Relaxed structures: Fm-3m LaTe(100) on R-3m CaCN2(11-20)

8 cells of LaTe(100) on 5 of CaCN2(11-20), with [03-1] along [4-40-1]; the film is strained by −2.1% and −4.1% in the plane and +0.8% along its normal. The learned potential PET-MAD placed the film on the substrate, for up to three pairs of terminations. DFT then relaxed up to 6 Å on each side of the interface, with the rest of the substrate held and the rest of the film rigid, and the same atoms of each slab alone.

The strained slab of Fm-3m LaTe(100) alone (32 La and 32 Te atoms), relaxed in r2SCAN+rVV10:
64
Lattice="-7.8787 5.8386 0 -11.1371 -11.6773 0 0 0 24" pbc="T T F"
Te -9.294 -6.527 6.824
Te -13.641 -5.797 6.827
Te -17.987 -5.067 6.824
Te -4.133 -2.878 6.825
Te -8.479 -2.148 6.822
Te -12.826 -1.418 6.824
Te -3.318 1.501 6.824
Te -7.665 2.231 6.822
La -11.874 -8.352 7.363
La -16.221 -7.622 7.363
La -6.713 -4.702 7.363
La -11.059 -3.972 7.363
La -15.407 -3.243 7.363
La -1.551 -1.053 7.363
La -5.899 -0.323 7.363
La -10.245 0.406 7.363
La -9.293 -6.527 10.167
La -13.64 -5.798 10.169
La -17.987 -5.068 10.167
La -4.132 -2.878 10.167
La -8.479 -2.148 10.165
La -12.826 -1.419 10.167
La -3.317 1.5 10.167
La -7.664 2.23 10.165
Te -11.874 -8.352 10.517
Te -16.221 -7.623 10.517
Te -6.713 -4.703 10.517
Te -11.059 -3.973 10.517
Te -15.406 -3.243 10.517
Te -1.552 -1.054 10.517
Te -5.898 -0.324 10.517
Te -10.245 0.406 10.517
Te -9.293 -6.529 13.533
Te -13.639 -5.799 13.533
Te -17.986 -5.069 13.533
Te -4.131 -2.88 13.533
Te -8.478 -2.15 13.533
Te -12.825 -1.42 13.533
Te -3.317 1.499 13.533
Te -7.664 2.229 13.533
La -11.875 -8.353 13.745
La -16.222 -7.623 13.745
La -6.714 -4.704 13.745
La -11.06 -3.974 13.745
La -15.407 -3.244 13.745
La -1.552 -1.055 13.745
La -5.899 -0.325 13.745
La -10.246 0.405 13.745
La -9.292 -6.525 16.634
La -13.639 -5.795 16.634
La -17.985 -5.065 16.634
La -4.131 -2.876 16.634
La -8.478 -2.146 16.634
La -12.824 -1.416 16.634
La -3.316 1.503 16.634
La -7.663 2.233 16.634
Te -11.874 -8.351 17.126
Te -16.22 -7.621 17.126
Te -6.712 -4.702 17.126
Te -11.059 -3.972 17.126
Te -15.406 -3.242 17.126
Te -1.551 -1.053 17.126
Te -5.898 -0.323 17.126
Te -10.244 0.407 17.126
